Relaxed structures from a DFT study of C on Si's site near the interface of nitrided SiO2 on the polar faces of 4H-SiC

They can include metastable forms and reference structures, such as a clean host or a free molecule. Learned potentials proposed many of the starting structures, and made any amorphous part.

A periodic cell (C167H6N26O124Si243, charge -1, net moment 1 μB), relaxed in HSE06:
566
Lattice="10.6704 11.089 0 -11.524 11.089 0 -0.4669 -0.38 26.8402" pbc="T T T"
C -3.54 11.795 0.568
C 7.562 11.792 0.567
C 3.286 7.294 0.715
C 0.202 7.949 0.693
C -9.494 13.154 0.74
C 1.6 13.155 0.733
C 2.856 18.388 0.716
C -0.226 19.039 0.709
C -0.969 2.943 0.825
C -4.766 6.522 0.767
C -1.399 14.034 0.827
C -5.19 17.608 0.782
C 1.212 5.063 0.889
N -2.728 8.793 0.911
N 8.375 8.789 0.927
N -5.696 9.572 0.899
N 5.405 9.568 0.901
N -0.557 10.977 0.922
N 10.543 10.974 0.933
C 0.782 16.154 0.892
N -1.854 5.829 1.026
N -8.651 10.255 0.976
N 2.447 10.254 0.967
N -6.521 12.471 0.962
N 4.576 12.47 0.951
N -4.432 14.701 1.008
N 6.662 14.7 0.991
N -7.333 15.376 1.01
N 3.761 15.378 0.998
N -2.28 16.917 1.041
Si -6.075 7.86 1.312
Si 5.023 7.857 1.318
Si -1.055 9.292 1.317
Si -3.998 10.012 1.283
Si 7.103 10.01 1.289
Si -1.798 12.228 1.336
Si 9.303 12.228 1.342
Si -1.477 20.382 1.336
Si -3.055 7.081 1.423
Si 1.988 8.553 1.354
Si -6.962 10.763 1.4
Si 4.136 10.762 1.392
Si -9.949 11.42 1.397
Si 1.147 11.417 1.384
Si -4.848 12.998 1.387
Si 6.252 12.996 1.374
Si -7.768 13.683 1.404
Si 3.33 13.683 1.389
Si -3.48 18.169 1.438
Si 1.559 19.647 1.366
Si 0.763 3.337 1.457
Si -2.327 4.141 1.454
Si 2.941 5.519 1.459
Si -0.165 6.255 1.487
Si 0.335 14.427 1.451
Si -2.754 15.23 1.466
Si -5.687 15.867 1.477
Si 5.41 15.871 1.457
Si 2.513 16.612 1.451
Si -0.593 17.344 1.499
C -6.11 7.778 3.219
C 4.989 7.775 3.224
C 1.987 8.501 3.246
C -0.976 9.246 3.223
C -3.973 10.036 3.205
C 7.127 10.034 3.21
C -1.847 12.229 3.235
C 9.257 12.23 3.24
C -1.396 20.336 3.245
C 0.739 3.342 3.316
C -2.275 4.094 3.311
C 2.876 5.566 3.322
C -0.126 6.298 3.329
C -3.126 7.064 3.291
C -6.96 10.738 3.279
C 4.138 10.737 3.272
C -9.949 11.479 3.28
C 1.147 11.474 3.268
C 6.281 12.949 3.26
C -4.823 12.952 3.276
C -7.821 13.684 3.292
C 3.281 13.685 3.279
C 0.314 14.428 3.314
C -2.698 15.182 3.328
C -5.676 15.915 3.34
C 5.422 15.923 3.317
C 2.449 16.661 3.315
C -0.552 17.384 3.346
C -3.549 18.149 3.308
C 1.557 19.597 3.261
Si 0.3 1.619 3.926
Si -0.56 4.572 3.939
Si -3.547 5.335 3.934
Si 4.575 6.065 3.933
Si 1.583 6.79 3.927
Si -1.415 7.545 3.917
Si -4.404 8.304 3.876
Si 6.694 8.303 3.884
Si -7.392 9.011 3.888
Si 3.704 9.009 3.883
Si 0.717 9.742 3.888
Si -2.264 10.492 3.862
Si 8.836 10.496 3.873
Si -5.252 11.234 3.903
Si 5.847 11.235 3.898
Si -8.243 11.964 3.924
Si 2.856 11.963 3.909
Si -0.132 12.699 3.903
Si -3.125 13.447 3.914
Si 7.978 13.449 3.909
Si -6.118 14.177 3.946
Si 4.997 14.183 3.913
Si 2.022 14.924 3.931
Si -0.982 15.656 3.946
Si 4.151 17.157 3.922
Si 1.158 17.885 3.932
Si -1.838 18.637 3.935
Si 0.296 20.849 3.919
Si 2.441 3.83 3.954
Si -3.976 16.421 3.952
C 0.304 1.626 5.811
C 2.431 3.831 5.83
C -0.568 4.588 5.793
C -3.554 5.335 5.806
C 4.571 6.064 5.812
C 1.58 6.794 5.809
C -1.42 7.552 5.795
C -4.409 8.289 5.779
C 6.69 8.288 5.786
C -7.388 9.004 5.788
C 3.707 9.006 5.784
C 0.723 9.741 5.781
C -2.265 10.488 5.763
C 8.835 10.489 5.77
C -5.249 11.228 5.796
C 5.846 11.23 5.793
C -8.23 11.958 5.806
C 2.86 11.966 5.798
C -0.132 12.702 5.79
C -3.122 13.446 5.802
C 7.982 13.447 5.793
C -6.127 14.173 5.845
C 5.001 14.186 5.797
C 2.016 14.929 5.81
C -0.982 15.665 5.821
C -3.98 16.415 5.829
C 4.145 17.156 5.803
C 1.155 17.89 5.816
C -1.838 18.64 5.817
C 0.309 20.861 5.828
Si -2.272 4.099 6.411
Si 2.864 5.557 6.432
Si -0.143 6.312 6.415
Si -3.125 7.057 6.421
Si -6.105 7.785 6.426
Si 4.989 7.784 6.428
Si 2.003 8.513 6.429
Si -0.985 9.266 6.416
Si -3.969 10.002 6.415
Si 7.13 10.004 6.416
Si -6.952 10.725 6.427
Si 4.14 10.73 6.42
Si 1.151 11.462 6.405
Si -1.84 12.204 6.403
Si 9.27 12.212 6.409
Si -4.828 12.948 6.437
Si 6.281 12.953 6.423
Si 3.299 13.692 6.418
Si 0.304 14.429 6.419
Si -2.7 15.178 6.422
Si -5.693 15.906 6.446
Si 5.418 15.917 6.427
Si 2.443 16.659 6.425
Si -0.559 17.402 6.425
Si -3.55 18.145 6.433
Si 1.581 19.614 6.443
Si -1.4 20.369 6.435
Si 0.712 3.36 6.49
Si -9.923 11.515 6.47
Si -7.851 13.667 6.482
C -1.4 1.123 8.276
C 0.61 3.463 8.287
C -2.323 4.108 8.272
C -5.27 4.824 8.311
C 2.861 5.556 8.298
C -0.153 6.363 8.28
C -3.125 7.054 8.309
C -6.102 7.77 8.315
C 4.989 7.774 8.315
C -9.082 8.512 8.333
C 2.007 8.515 8.322
C -0.981 9.281 8.306
C -3.962 9.993 8.306
C 7.132 9.999 8.305
C -6.928 10.698 8.315
C 4.142 10.725 8.313
C 1.159 11.456 8.283
C -1.834 12.2 8.279
C -4.817 12.943 8.319
C 6.276 12.951 8.307
C 3.305 13.692 8.294
C 0.306 14.43 8.298
C -2.706 15.182 8.291
C -5.718 15.876 8.328
C 2.445 16.652 8.3
C -0.563 17.409 8.298
C -3.546 18.139 8.322
C -1.371 20.395 8.322
C -9.809 11.587 8.383
C -7.919 13.555 8.392
Si -1.009 2.885 8.832
Si -3.984 3.599 8.926
Si 1.118 5.1 8.856
Si -1.834 5.811 8.913
Si -4.825 6.542 8.941
Si 0.286 8.04 8.943
Si -2.679 8.774 8.937
Si -5.66 9.48 8.948
Si 5.425 9.491 8.946
Si -0.543 10.992 8.935
Si -3.533 11.715 8.938
Si 7.573 11.727 8.929
Si 4.573 12.453 8.937
Si 1.609 13.168 8.888
Si -1.436 13.931 8.869
Si -4.406 14.673 8.942
Si 3.71 15.417 8.949
Si 0.733 16.191 8.894
Si -2.259 16.898 8.937
Si -5.268 17.62 8.947
Si -3.095 19.88 8.942
Si -0.059 -0.027 8.951
Si 4.07 4.269 8.965
Si -7.805 7.276 8.961
Si 3.281 7.266 8.953
Si -8.629 10.234 8.972
Si 2.433 10.233 8.953
Si -6.522 12.417 8.956
Si -0.125 19.126 8.958
C -9.101 12.795 9.06
C -9.391 13.079 10.536
C -1.02 2.829 10.68
C 1.171 5.117 10.717
C 1.624 13.153 10.747
C -1.435 13.922 10.717
C -3.961 3.593 10.818
C -1.821 5.798 10.815
C -4.815 6.536 10.836
C 0.285 8.021 10.849
C -2.673 8.774 10.83
C -5.667 9.468 10.848
C 5.42 9.479 10.844
C -11.617 10.997 10.844
C -0.527 10.991 10.839
C -3.52 11.713 10.834
C 7.566 11.718 10.823
C -6.497 12.429 10.84
C 4.57 12.449 10.831
C -4.381 14.679 10.834
C 0.742 16.195 10.753
C -2.248 16.888 10.836
C -5.246 17.627 10.839
C -3.1 19.868 10.832
Si 0.785 3.285 10.944
C -7.807 7.256 10.867
C 3.286 7.266 10.856
C -8.646 10.198 10.872
C 2.43 10.225 10.864
C -7.378 15.405 10.861
C 3.723 15.411 10.857
C -0.139 19.105 10.864
Si 0.31 14.42 11.141
Si -1.38 1.153 11.411
Si -2.22 4.054 11.399
Si -3.095 7.038 11.422
Si 7.126 10 11.445
Si -1.805 12.228 11.436
Si -4.807 12.95 11.441
Si 6.281 12.959 11.428
Si -7.799 13.659 11.425
Si -2.655 15.15 11.436
Si -3.53 18.136 11.429
Si -5.225 4.814 11.471
Si 2.837 5.533 11.466
Si -0.109 6.267 11.452
Si -6.1 7.74 11.492
Si 4.988 7.745 11.485
Si -9.099 8.48 11.488
Si 1.989 8.488 11.476
Si -0.97 9.276 11.469
Si -3.965 9.99 11.452
Si -6.938 10.709 11.465
Si 4.146 10.721 11.455
Si -9.9 11.469 11.467
Si 1.17 11.479 11.499
Si 3.284 13.683 11.458
Si -5.661 15.903 11.47
Si 2.424 16.621 11.491
Si -0.543 17.364 11.488
Si -1.395 20.375 11.467
C 0.798 3.266 12.715
C 0.315 14.411 12.864
C -1.359 1.165 13.309
C -2.175 4.037 13.314
C -3.085 7.048 13.287
C -3.975 9.999 13.339
C 7.118 10.005 13.332
C 4.145 10.704 13.347
C -1.786 12.253 13.335
C -4.825 12.964 13.309
C 6.268 12.968 13.299
C -7.82 13.678 13.336
C -3.519 18.144 13.293
C -5.177 4.822 13.387
C 2.832 5.489 13.402
C -0.113 6.233 13.403
C -6.116 7.709 13.414
C 4.974 7.713 13.406
C -9.119 8.47 13.373
C 1.974 8.473 13.363
C -0.976 9.302 13.38
C -6.944 10.696 13.354
C 3.27 13.694 13.367
C -2.613 15.133 13.354
C -5.612 15.912 13.385
C 2.406 16.582 13.429
C -0.548 17.335 13.442
C -1.403 20.398 13.377
C -9.91 11.49 13.459
C 1.173 11.498 13.489
Si 0.382 1.827 13.804
Si 2.224 3.712 13.797
Si -0.334 4.345 13.765
Si -2.672 2.353 13.898
Si -3.408 5.316 13.899
Si -1.403 7.561 13.935
Si -7.402 8.97 13.928
Si 3.69 8.973 13.917
Si -2.284 10.545 13.941
Si 8.814 10.555 13.927
Si -5.256 11.24 13.941
Si 5.838 11.247 13.933
Si -0.06 12.922 13.887
Si -3.107 13.44 13.922
Si 1.792 14.817 13.879
Si -0.793 15.465 13.89
Si -3.854 16.416 13.913
Si -1.84 18.67 13.947
Si -6.532 5.95 14.049
Si 4.554 5.95 14.037
Si -4.382 8.25 13.96
Si 6.704 8.26 13.957
Si -10.369 9.737 14.049
Si -8.176 11.966 13.985
Si 2.916 11.97 13.997
Si -6.095 14.206 13.97
Si 5.007 14.209 13.98
Si 1.573 6.712 14.06
Si 0.727 9.732 14.057
Si 1.147 17.813 14.082
C 0.745 3.293 15.06
C 0.315 14.382 15.177
H -4.364 8.243 15.441
H 6.718 8.257 15.438
O -2.695 2.194 15.54
O -3.113 5.43 15.514
O 3.493 8.928 15.54
O -3.559 16.544 15.527
O -7.604 8.929 15.551
O -2.541 10.734 15.575
O 8.561 10.745 15.563
O -7.877 12.056 15.612
O 3.223 12.053 15.621
O -3.124 13.275 15.562
O 4.551 5.669 15.681
N -1.567 7.752 15.653
N -5.216 11.499 15.685
N 5.884 11.502 15.677
N -6.151 14.19 15.735
N 4.956 14.187 15.745
O 4.132 16.755 15.691
N -2.012 18.868 15.661
N 1.637 6.779 15.845
N 0.746 9.414 15.804
N 0.313 20.518 15.8
N 1.208 17.883 15.864
H 0.704 3.286 16.146
Si -3.595 11.841 16.183
Si 7.507 11.852 16.169
Si -8.967 8.44 16.278
Si 2.137 8.42 16.268
Si -6.464 12.554 16.275
Si 4.639 12.551 16.279
H 0.299 14.354 16.265
Si -2.082 6.294 16.409
Si -2.529 17.413 16.42
O -0.715 5.42 16.695
Si -0.604 8.756 16.683
Si -6.508 15.581 16.716
Si 4.596 15.576 16.725
O -1.161 16.538 16.698
Si -1.04 19.869 16.683
Si 0.625 6.242 17.167
Si 0.184 17.353 17.176
O -4.965 5.171 17.704
O -2.853 6.745 17.728
O 0.041 7.666 17.712
O 7.498 11.967 17.75
O -5.397 16.264 17.696
O -3.298 17.859 17.741
O -0.397 18.779 17.715
O 2.59 8.412 17.798
O -8.526 8.456 17.81
O -1.296 9.679 17.818
O -3.6 11.954 17.763
O -7.59 15.018 17.831
O 3.509 15.013 17.835
O -1.739 20.787 17.819
O -6.616 12.606 17.893
O 4.482 12.599 17.897
Si -4.2 6.341 18.505
Si -4.642 17.432 18.511
O 1.167 5.65 18.604
O 0.724 16.754 18.609
O -5.105 7.674 18.683
O 5.965 7.667 18.692
Si -7.517 13.674 18.744
Si 3.571 13.663 18.741
O 0.304 0.65 18.815
O -0.164 11.748 18.832
O 2.084 13.066 18.936
O -8.998 13.076 18.96
Si -1.082 10.459 19.21
Si 7.205 11.473 19.247
Si -1.499 21.568 19.207
Si 2.465 8.852 19.328
O -5.077 10.337 19.301
O 6.048 10.333 19.293
O 2.053 10.413 19.343
Si -3.899 11.455 19.257
Si -8.626 8.857 19.352
O -9.002 10.427 19.412
Si -9.79 11.833 19.572
Si 1.288 11.825 19.55
Si -5.552 8.831 19.723
Si 5.538 8.841 19.722
O -2.533 10.793 19.761
O 8.588 10.856 19.765
O -3.643 5.807 19.918
O -4.079 16.892 19.92
Si 0.69 6.373 20.017
O -7.141 8.747 19.965
O 3.947 8.793 19.957
Si 0.251 17.473 20.025
O -0.946 6.199 20.121
O 1.436 7.835 20.072
O -4.093 12.795 20.135
O 6.981 12.81 20.122
O -1.385 17.302 20.124
O 1.003 18.931 20.082
O -6.898 13.873 20.216
O 4.175 13.856 20.22
O -0.375 9.823 20.564
O -0.801 20.923 20.561
Si -2.286 5.504 20.743
Si -2.72 16.594 20.745
O -2.176 3.876 20.847
O -2.597 14.966 20.842
O -4.87 8.469 21.133
O 6.203 8.468 21.137
O -10.114 11.979 21.165
O 1.004 11.957 21.153
Si -3.19 2.698 21.323
Si -3.602 13.785 21.328
O 1.196 5.675 21.395
O 0.754 16.769 21.401
Si -6.394 13.698 21.738
Si 4.691 13.693 21.738
Si -10.891 10.702 21.828
Si 0.214 10.692 21.825
O -4.973 14.467 21.877
O 6.108 14.469 21.871
O -2.531 6.104 22.215
O -3.474 10.419 22.168
O 7.62 10.407 22.152
O -6.078 12.164 22.17
O 5.015 12.163 22.177
O -2.964 17.184 22.22
O -2.474 1.83 22.49
Si -4.476 9.207 22.496
Si 6.613 9.205 22.496
O -2.881 12.927 22.5
O -0.575 0.074 22.77
O -9.84 9.943 22.8
O 1.261 9.934 22.802
O -0.991 11.164 22.767
O -7.524 14.21 22.756
O 3.56 14.207 22.754
Si 1.295 5.779 23
Si -2.547 11.426 23.01
Si 8.537 11.42 23
Si 0.859 16.874 23.005
O -5.76 9.815 23.255
O 5.34 9.819 23.268
O -3.748 8.147 23.424
O 7.341 8.141 23.42
O 1.846 4.366 23.52
Si -3.363 6.595 23.487
O 2.336 6.917 23.467
Si -6.229 11.325 23.545
O 1.412 15.46 23.523
Si -3.793 17.681 23.492
O 1.903 18.011 23.467
Si 4.866 11.328 23.555
O -4.699 5.705 23.685
O -5.124 16.786 23.699
O -0.091 6.104 23.753
O -0.522 17.201 23.764
O -7.789 11.305 23.878
O 3.306 11.302 23.888
Si 3.191 3.662 24.035
Si 2.757 14.754 24.033
Si -9.061 10.372 24.162
Si 2.034 10.367 24.166
O -2.897 11.113 24.575
O 8.184 11.102 24.564
O -6.521 7.321 24.68
O 4.581 7.318 24.688
O 4.195 4.685 24.781
Si -5.81 5.871 24.836
Si 5.29 5.866 24.85
O -2.452 6.533 24.799
Si -8.114 7.531 24.804
Si 2.987 7.526 24.806
O -5.374 11.951 24.79
O 5.718 11.959 24.798
O 3.766 15.777 24.773
O -2.882 17.631 24.805
O -8.542 9.063 24.926
O 2.553 9.057 24.93
Si -0.97 6.047 25.112
O -10.005 11.239 25.136
O 1.086 11.238 25.131
O -8.876 13.635 25.072
O 2.214 13.637 25.069
Si -1.401 17.143 25.122
O -0.043 2.173 25.238
O -0.479 13.265 25.238
O -2.812 2.357 25.368
O -3.249 13.455 25.373
O -1.122 4.47 25.489
Si -3.917 11.955 25.532
Si 7.181 11.951 25.531
O -1.555 15.565 25.495
Si 1.433 1.665 25.704
Si 0.999 12.755 25.698
Si -1.357 2.912 25.852
Si -1.791 14.006 25.853
O 2.546 6.72 26.149
O -0.3 7.144 26.138
O 2.113 17.819 26.149
O -5.002 5.884 26.225
O -5.428 16.965 26.24
O -0.732 18.234 26.154
H 0.79 4.686 26.641
H 0.352 15.781 26.644
